Relaxed structures: ZnIn4P4S

Films of ZnIn4P4S with (11-20) faces were cut to different thicknesses. Each has the bulk's composition, and bare surfaces. Indices refer to the conventional cell of the ordered crystal (R3m). The in-plane lattice was held at the bulk's, and all atoms relaxed.

The (11-20) surface of ZnIn4P4S (R3m), 4.1 Å film, relaxed in r2SCAN (VASP):
20
Lattice="16.8964 -0.0004 0 -1.008 7.0774 0 0 0 15.0538" pbc="T T F"
P 11.145 0.253 6.223
P 4.131 1.573 6.191
P 14.163 3.135 6.239
P 7.13 4.447 6.225
S 0.127 5.757 6.675
In 13.403 0.939 7.169
In 6.378 2.253 7.174
Zn 16.176 3.621 7.181
In 9.382 5.141 7.181
In 2.356 6.563 7.317
In 2.86 3.024 7.737
Zn 16.68 0.082 7.873
In 9.886 1.602 7.873
In 12.899 4.478 7.885
In 5.874 5.791 7.879
S 0.631 2.219 8.379
P 7.634 0.908 8.829
P 10.64 3.792 8.831
P 13.659 6.674 8.815
P 3.627 5.112 8.862

The (11-20) surface of ZnIn4P4S (R3m), 4.1 Å film, relaxed in PBEsol (Quantum ESPRESSO):
20
Lattice="16.7996 -0.0002 0 -1.0022 7.0363 0 0 0 15.0538" pbc="T T F"
P 11.085 0.248 6.206
P 4.11 1.562 6.179
P 14.082 3.122 6.223
P 7.096 4.413 6.211
S 0.118 5.727 6.661
In 13.323 0.939 7.181
In 6.34 2.235 7.19
Zn 16.084 3.608 7.188
In 9.328 5.112 7.197
In 2.341 6.522 7.32
In 2.842 3.004 7.733
Zn 16.585 0.09 7.866
In 9.829 1.594 7.856
In 12.822 4.458 7.873
In 5.839 5.753 7.864
S 0.619 2.209 8.393
P 7.597 0.895 8.842
P 10.584 3.766 8.848
P 13.581 6.64 8.831
P 3.609 5.08 8.874

The (11-20) surface of ZnIn4P4S (R3m), 6.2 Å film, relaxed in r2SCAN (VASP):
30
Lattice="16.8964 -0.0004 0 -1.008 7.0774 0 0 0 17.1076" pbc="T T F"
P 10.999 0.423 6.236
P 3.908 1.787 6.228
P 6.971 4.629 6.225
P 14.081 3.279 6.26
S 0.032 5.848 6.624
In 13.418 0.937 6.804
In 6.342 2.274 6.794
In 9.389 5.137 6.793
In 2.371 6.517 6.844
Zn 16.208 3.634 7.005
P 7.603 0.924 8.554
In 10.183 1.266 8.554
S 0.555 2.302 8.554
In 3.081 2.611 8.554
P 10.639 3.792 8.554
In 13.215 4.121 8.554
P 3.617 5.118 8.554
In 6.183 5.465 8.554
P 13.668 6.649 8.554
Zn -0.917 6.948 8.554
Zn 16.208 3.634 10.103
In 13.418 0.937 10.304
In 6.342 2.274 10.313
In 9.389 5.137 10.315
In 2.371 6.517 10.263
S 0.032 5.848 10.484
P 14.081 3.279 10.847
P 10.999 0.423 10.871
P 3.908 1.787 10.879
P 6.971 4.629 10.883

The (11-20) surface of ZnIn4P4S (R3m), 6.2 Å film, relaxed in PBEsol (Quantum ESPRESSO):
30
Lattice="16.7996 -0.0002 0 -1.0022 7.0363 0 0 0 17.1076" pbc="T T F"
P 10.932 0.43 6.232
P 3.875 1.789 6.224
P 6.923 4.613 6.22
P 13.996 3.268 6.256
S 0.021 5.811 6.625
In 13.342 0.932 6.824
In 6.299 2.266 6.815
In 9.331 5.111 6.812
In 2.356 6.484 6.863
Zn 16.112 3.61 7.032
P 7.568 0.914 8.554
In 10.137 1.247 8.554
S 0.55 2.273 8.554
In 3.068 2.583 8.554
P 10.586 3.765 8.554
In 13.148 4.086 8.554
P 3.604 5.082 8.554
In 6.158 5.422 8.554
P 13.607 6.603 8.554
Zn -0.884 6.897 8.554
Zn 16.112 3.61 10.076
In 2.356 6.484 10.245
In 13.342 0.932 10.283
In 6.299 2.266 10.293
In 9.331 5.111 10.295
S 0.021 5.811 10.482
P 10.932 0.43 10.875
P 3.875 1.789 10.883
P 13.996 3.268 10.851
P 6.923 4.613 10.887

The (11-20) surface of ZnIn4P4S (R3m), 8.2 Å film, relaxed in r2SCAN (VASP):
40
Lattice="16.8964 -0.0004 0 -1.008 7.0774 0 0 0 19.1614" pbc="T T F"
P 11.029 0.416 6.187
P 3.912 1.774 6.161
P 14.108 3.27 6.226
P 6.956 4.639 6.198
S 0.018 5.848 6.714
In 13.402 0.974 6.907
In 6.298 2.32 6.88
In 9.34 5.187 6.889
In 2.331 6.584 7.008
Zn 16.171 3.631 7.131
In 10.128 1.346 8.385
In 3.017 2.711 8.36
In 13.14 4.206 8.386
In 6.097 5.549 8.422
Zn -0.962 6.975 8.526
P 7.579 0.973 8.571
S 0.532 2.325 8.617
P 10.593 3.842 8.597
P 13.634 6.695 8.618
P 3.554 5.179 8.662
P 4.058 1.64 10.499
P 14.138 3.156 10.544
S 0.028 5.864 10.544
P 11.098 0.303 10.564
Zn -0.458 3.436 10.636
P 7.075 4.511 10.59
In 6.601 2.01 10.74
In 13.644 0.668 10.775
In 9.624 4.884 10.776
In 2.513 6.25 10.801
Zn 16.675 0.092 12.031
In 2.835 3.046 12.153
In 9.844 1.649 12.273
In 12.898 4.513 12.254
In 5.794 5.859 12.282
S 0.522 2.309 12.447
P 13.604 6.808 12.935
P 7.46 1.1 12.964
P 10.525 3.955 12.974
P 3.408 5.313 13

The (11-20) surface of ZnIn4P4S (R3m), 8.2 Å film, relaxed in PBEsol (Quantum ESPRESSO):
40
Lattice="16.7996 -0.0002 0 -1.0022 7.0363 0 0 0 19.1614" pbc="T T F"
P 10.966 0.417 6.184
P 3.882 1.767 6.157
P 14.028 3.258 6.224
P 6.909 4.616 6.197
S 0.006 5.816 6.725
In 13.324 0.974 6.938
In 6.252 2.31 6.91
In 9.28 5.161 6.92
In 2.314 6.551 7.041
Zn 16.075 3.617 7.165
In 10.075 1.33 8.384
In 2.997 2.688 8.359
In 13.069 4.179 8.388
In 6.066 5.507 8.427
Zn -0.94 6.945 8.536
P 7.541 0.961 8.58
S 0.524 2.308 8.633
P 10.539 3.814 8.61
P 13.566 6.654 8.632
P 3.538 5.141 8.679
P 4.039 1.623 10.482
P 14.067 3.136 10.53
S 0.023 5.826 10.528
P 11.04 0.296 10.551
Zn -0.439 3.427 10.626
P 7.04 4.479 10.581
In 6.567 1.989 10.735
In 13.57 0.66 10.774
In 9.574 4.848 10.777
In 2.496 6.206 10.803
Zn 16.576 0.099 11.996
In 2.815 3.033 12.121
In 9.781 1.643 12.241
In 12.823 4.492 12.223
In 5.751 5.828 12.251
S 0.507 2.298 12.436
P 13.526 6.776 12.937
P 7.41 1.098 12.964
P 10.465 3.935 12.977
P 3.381 5.285 13.004
